Relaxed crystal structures

Ho4Ge3Si (Pmm2), relaxed in r2SCAN:
{"group": "Pmm2", "cell": {"a": 3.896, "b": 4.25, "c": 10.584}, "sites": [["Ho", "1a", 0, 0, 0], ["Ho", "1b", 0, 0.5, 0.4993], ["Ho", "1c", 0.5, 0, 0.2752], ["Ho", "1d", 0.5, 0.5, 0.7788], ["Ge", "1a", 0, 0, 0.7234], ["Ge", "1b", 0, 0.5, 0.2193], ["Ge", "1c", 0.5, 0, 0.5519], ["Si", "1d", 0.5, 0.5, 0.0565]]}

Ho3Ge4Si (P-62c), relaxed in r2SCAN:
{"group": "P-62c", "cell": {"a": 6.838, "c": 8.202}, "sites": [["Ho", "6g", 0.3313, 0, 0], ["Ge", "2c", "1/3", "2/3", 0.25], ["Ge", "6h", 0.3866, 0.3245, 0.25], ["Si", "2b", 0, 0, 0.25]]}

Ho4Ge5Si2 (P2/m), relaxed in r2SCAN:
{"group": "P2/m", "cell": {"a": 6.864, "b": 4.094, "c": 7.999, "beta": 92.87}, "sites": [["Ho", "2m", 0.2557, 0, 0.611], ["Ho", "2m", 0.2681, 0, 0.1291], ["Ge", "1b", 0, 0.5, 0], ["Ge", "2n", 0.0557, 0.5, 0.3431], ["Ge", "2n", 0.3732, 0.5, 0.8743], ["Si", "2n", 0.4109, 0.5, 0.3723]]}

Ho2GeSi (Amm2), relaxed in r2SCAN:
{"group": "Amm2", "cell": {"a": 3.863, "b": 4.25, "c": 10.542}, "sites": [["Ho", "2a", 0, 0, 0], ["Ho", "2b", 0.5, 0, 0.279], ["Ge", "2a", 0, 0, 0.7196], ["Si", "2b", 0.5, 0, 0.5572]]}

Ge3Si (P-4m2), relaxed in r2SCAN:
{"group": "P-4m2", "cell": {"a": 3.967, "c": 5.602}, "sites": [["Ge", "1a", 0, 0, 0], ["Ge", "2g", 0, 0.5, 0.2559], ["Si", "1c", 0.5, 0.5, 0.5]]}

GeSi3 (P-4m2), relaxed in r2SCAN:
{"group": "P-4m2", "cell": {"a": 3.884, "c": 5.489}, "sites": [["Ge", "1a", 0, 0, 0], ["Si", "1c", 0.5, 0.5, 0.5], ["Si", "2g", 0, 0.5, 0.2551]]}

Ho3GeSi4 (P-62c), relaxed in r2SCAN:
{"group": "P-62c", "cell": {"a": 6.657, "c": 8.252}, "sites": [["Ho", "6g", 0.3303, 0, 0], ["Ge", "2c", "1/3", "2/3", 0.25], ["Si", "6h", 0.3872, 0.3253, 0.25], ["Si", "2b", 0, 0, 0.25]]}

Ho3Ge2Si3 (P-62c), relaxed in r2SCAN:
{"group": "P-62c", "cell": {"a": 6.664, "c": 8.315}, "sites": [["Ho", "6g", 0.332, 0, 0], ["Ge", "2c", "1/3", "2/3", 0.25], ["Si", "6h", 0.4041, 0.3309, 0.25], ["Ge", "2b", 0, 0, 0.25]]}

Ho3GeSi4 (P-62c), relaxed in PBEsol:
{"group": "P-62c", "cell": {"a": 6.546, "c": 8.236}, "sites": [["Ho", "6g", 0.3286, 0, 0], ["Ge", "2c", "1/3", "2/3", 0.25], ["Si", "6h", 0.4013, 0.3277, 0.25], ["Si", "2b", 0, 0, 0.25]]}
